Crystal record: Tl4CdHgSi2Te8 (P-42m)

This crystal was derived from Tl2HgSiTe4 (I-42m; itself a constructed crystal) by replacing 50% of the Hg by Cd in an ordered pattern.

VASP relaxed the cell in HSE06, with PBE PAW potentials (Si, Cd, Te_GW, Hg, Tl_d), a 450 eV cutoff, Gaussian smearing of 0.02 eV, 25% exact exchange screened at 0.2 1/Å, and energies, forces and stresses corrected to twice the k-points along each axis by r2SCAN's change. A copy was also relaxed with r2SCAN (VASP).

Computing times, on virtual CPUs of a shared Intel Xeon server
Method | k-points | One run
HSE06 (VASP) | 2×2×2 | 6 min on 12 CPUs
r2SCAN (VASP) | 4×3×3 | 3.4 min on 4 CPUs
mBJ (VASP) | 4×3×3 | 6.4 min on 2 CPUs
ωB97X (VASP) | 2×2×2 | 4.7 min on 16 CPUs
One run is the wall time to compute the 16-atom cell from scratch, at fixed geometry with those k-points, plus any analysis of its bands, orbitals and charges, which differs between methods. Semilocal runs correct the energies, forces and stresses of HSE06 (VASP) for a coarse k-mesh, and a single run's time leaves them out.

Spin-orbit coupling is left out of the properties listed below, though the crystal holds Hg, Te and Tl. The HSE06 k-mesh is coarse, which can put its gap about 0.05 eV off.

The crystal is tetragonal (P-42m). Its primitive cell in extended XYZ format, in Å:
16
Lattice="0 0 -7.1338 0 8.5673 0 8.5673 0 0" pbc="T T T"
Si 0 0 -3.567
Si 4.284 4.284 0
Te 7.14 1.427 -5.1
Te 2.856 5.711 -1.531
Te 1.427 1.427 -2.034
Te 5.711 5.711 -5.603
Te 1.427 7.14 -5.1
Te 5.711 2.856 -1.531
Te 2.856 2.856 -5.603
Te 7.14 7.14 -2.034
Cd 0 0 0
Hg 4.284 4.284 -3.567
Tl 4.284 0 0
Tl 0 4.284 -3.567
Tl 0 4.284 0
Tl 4.284 0 -3.567

At 0 K, the machine-learned potential PET-OMat-S finds a vibration that is very soft or unstable.

Property | Method and value
Band gap (eV) | HSE06 gives 1.22, r2SCAN gives 0.87
Formation energy (eV/atom) | HSE06 gives −0.317, r2SCAN gives −0.314
Volume per atom (Å³) | HSE06 gives 32.73, r2SCAN gives 32.72
Harmonic-mean electron mass (m_e) | r2SCAN gives 0.194

In HSE06 the valence edge is mainly Te p and Tl s. ωB97X typically makes a semiconductor's gap 4.2 eV too wide. The hybrid ωB97X in the program VASP disagrees on the band gap, giving 4.81 eV. PBEsol in the program VASP disagrees on the band gap, giving 0.15 eV.